Relaxed surfaces of Al13NaMgTe20 (P1)

Miller indices refer to the conventional cell with roughly a = 10.4 Å, b = 10.4 Å, c = 10.5 Å, alpha = 89.6°, beta = 89.3°, gamma = 89.8°. A slab's termination, or an adsorbate's site, needn't be the most stable one. Unless it was free, the lattice is the bulk crystal's, which may come from another functional.

A (1-10) slab (26 Al, 2 Mg, 2 Na and 40 Te atoms), relaxed in r2SCAN+rVV10 with the first 22 atoms held:
70
Lattice="10.4843 0 0 -0.1482 14.6115 0 0 0 28.8355" pbc="T T F"
Al 8.872 8.006 11.722
Na 5.251 7.346 12.08
Te 1.815 2.564 12.232
Te 8.699 12.216 12.2
Te 4.22 10.261 12.783
Te 6.04 4.297 12.871
Te 5.284 0.011 13.301
Al 3.595 3.932 13.649
Mg 6.756 10.787 13.64
Te 2.661 6.404 14.086
Te 7.822 8.203 14.119
Te 0.105 0.032 14.716
Te 9.878 4.071 15.378
Te 0.608 10.641 15.384
Te 3.477 2.51 15.884
Al 0.746 6.296 15.999
Al 9.732 8.399 15.962
Te 7 12.295 15.992
Al 0.861 1.994 16.202
Al 9.598 12.714 16.217
Te 6.052 5.532 16.629
Te 4.464 9.184 16.605
Te -0.024 7.272 7.437
Te 0.531 3.207 8.186
Te 9.798 11.326 8.176
Te 3.308 9.912 8.329
Te 7.028 4.804 8.402
Al 9.478 5.416 8.927
Al 0.904 9.19 8.905
Te 4.466 1.853 9.284
Te 5.913 12.776 9.304
Al 10.024 1.148 9.461
Al 0.041 13.273 9.742
Al 2.555 3.596 9.899
Te 3.255 6.066 9.855
Te 7.148 8.56 9.885
Al 7.821 11.039 9.948
Al 6.357 3.391 10.434
Al 3.953 11.248 10.429
Te 8.264 1.661 11.242
Te 2.094 13.045 11.282
Al 3.59 0.692 11.516
Al 6.817 13.965 11.504
Te 9.677 5.453 11.577
Te 0.734 9.197 11.57
Al 1.538 6.669 11.689
Al 2.427 10.758 17.238
Al 8.076 3.918 17.306
Te 7.233 1.472 17.424
Te 3.304 13.217 17.467
Al 6.455 10.529 17.847
Al 4.101 4.179 17.903
Te 2.081 5.897 18.26
Te 8.461 8.847 18.257
Te 0.814 1.961 18.843
Al 6.995 6.699 18.844
Al 3.594 8.002 18.838
Te 9.69 12.77 18.859
Al 8.967 0.667 19.218
Al 1.475 14.09 19.19
Te 8.828 4.987 19.589
Te 1.861 9.851 19.649
Al 3.59 11.915 19.912
Mg 6.979 2.969 20.223
Te 4.284 3.103 20.191
Te 6.084 11.499 20.216
Na 5.437 0.098 20.326
Te 5.282 7.339 20.619
Te 2.502 13.623 21.504
Te 8.173 0.949 21.607

A (1-10) slab (26 Al, 2 Mg, 2 Na and 40 Te atoms), relaxed in r2SCAN+rVV10 with the first 27 atoms held:
70
Lattice="10.4843 0 0 -0.1482 14.6115 0 0 0 29.4656" pbc="T T F"
Al 3.561 7.987 12.144
Te 0.86 1.938 12.191
Al 7.022 6.707 12.157
Te 9.691 12.782 12.198
Al 1.535 14.02 12.314
Al 9.006 0.71 12.352
Na 5.385 0.05 12.71
Te 8.833 4.92 12.83
Te 1.802 9.879 12.862
Te 4.355 2.965 13.413
Te 6.026 11.613 13.501
Te 5.271 7.327 13.931
Mg 6.89 3.491 14.27
Al 3.582 11.248 14.279
Te 7.956 0.907 14.749
Te 2.648 13.72 14.716
Te 0.092 7.347 15.346
Te 0.742 3.345 16.014
Te 9.864 11.386 16.008
Te 3.463 9.825 16.514
Al 9.867 1.103 16.592
Te 7.135 4.999 16.622
Al 0.733 13.611 16.629
Al 9.733 5.418 16.847
Al 0.847 9.309 16.832
Te 4.598 1.888 17.235
Te 6.038 12.848 17.259
Te 2.731 5.399 7.665
Te 0.169 0.012 8.058
Te 0.611 10.676 8.748
Te 9.702 4.114 8.773
Te 3.219 3 8.955
Te 7.035 12.146 9.047
Al 0.888 6.098 9.409
Al 0.707 2.044 9.52
Al 9.488 12.764 9.544
Al 10.19 8.411 9.721
Te 4.467 9.186 9.926
Te 6.012 5.55 9.972
Te 7.283 1.292 10.519
Al 2.576 10.946 10.542
Te 3.283 13.431 10.512
Al 7.895 3.802 10.67
Al 6.422 10.671 11.066
Al 4.045 4.248 11.238
Te 8.421 8.892 11.595
Te 2.006 5.869 11.815
Te 3.414 5.965 17.654
Al 2.609 3.509 17.796
Al 8.07 11.257 17.944
Te 7.337 8.779 17.995
Al 6.523 3.293 18.501
Al 4.081 11.506 18.526
Te 8.548 1.595 18.89
Te 2.074 13.242 18.898
Al 3.706 0.776 19.484
Te 9.855 5.458 19.488
Te 0.923 9.163 19.5
Al 6.967 14.047 19.47
Al 1.765 6.637 19.676
Al 9.03 7.972 19.847
Te 1.968 2.657 20.221
Te 8.823 12.339 20.219
Na 5.543 7.482 20.349
Al 3.506 4.904 20.355
Te 5.989 4.38 20.817
Te 4.318 10.381 20.796
Mg 7.017 10.317 20.906
Te 5.404 0.084 21.251
Te 8.119 8.212 22.198

A (10-1) slab (26 Al, 2 Mg, 2 Na and 40 Te atoms), relaxed in r2SCAN+rVV10 with the first 27 atoms held:
70
Lattice="10.339 0 0 0.0133 14.8113 0 0 0 29.3315" pbc="T T F"
Te 6.016 1.795 12.201
Te 4.441 12.99 12.201
Al 0.881 5.418 12.638
Mg 9.548 9.282 12.608
Te 3.476 4.817 12.92
Te 6.819 9.877 12.864
Al 9.6 13.738 12.921
Al 0.712 1.053 12.962
Te 9.739 3.332 13.414
Te 0.7 11.554 13.418
Te 0.184 7.3 14.208
Na 2.744 9.126 14.613
Te 2.723 0.871 14.719
Te 7.632 13.737 14.741
Al 6.766 11.244 15.101
Al 3.612 3.352 15.167
Te 5.201 7.23 15.517
Te 6.05 3.042 15.936
Te 4.343 11.581 16.01
Te 1.769 4.696 16.546
Te 8.584 9.892 16.521
Al 1.553 0.584 17.099
Te 9.543 1.744 17.108
Al 8.765 14.045 17.123
Al 3.473 6.591 17.318
Al 6.936 7.943 17.291
Te 0.814 12.839 17.278
Te 7.79 6.348 7.288
Te 2.7 8.312 7.328
Te 5.206 14.806 8.19
Te 6.216 10.629 8.64
Te 4.184 4.15 8.673
Al 6.635 4.752 8.898
Al 3.771 10.037 8.861
Te 8.464 2.645 9.094
Te 1.953 12.136 9.071
Al 8.804 6.826 9.578
Al 1.543 8.002 9.582
Te 9.609 9.299 9.824
Al 6.9 0.691 9.939
Al 3.52 14.086 9.949
Te 0.772 5.499 10
Te 1.94 1.356 10.595
Te 8.446 13.383 10.557
Al 3.972 3.044 10.961
Al 6.425 11.683 10.957
Te 7.032 5.93 11.371
Te 3.347 8.881 11.356
Al 7.948 3.487 11.515
Al 2.452 11.356 11.511
Te 8.239 5.666 17.7
Te 2.141 8.852 17.821
Al 6.248 3.824 18.409
Al 4.143 10.634 18.405
Te 3.452 1.335 18.687
Al 2.51 3.718 18.91
Al 7.837 10.934 18.862
Te 7.079 13.372 18.962
Te 4.408 5.479 19.517
Te 6.025 9.093 19.52
Al 9.911 6.02 19.61
Al 0.368 8.461 19.651
Mg 9.309 1.645 19.942
Al 1.001 12.72 19.938
Te 6.779 2.503 20.516
Te 3.4 11.9 20.529
Te 0.614 3.977 20.747
Te 9.752 10.612 20.715
Na 3.421 0.121 21.425
Te 0.305 14.589 21.518
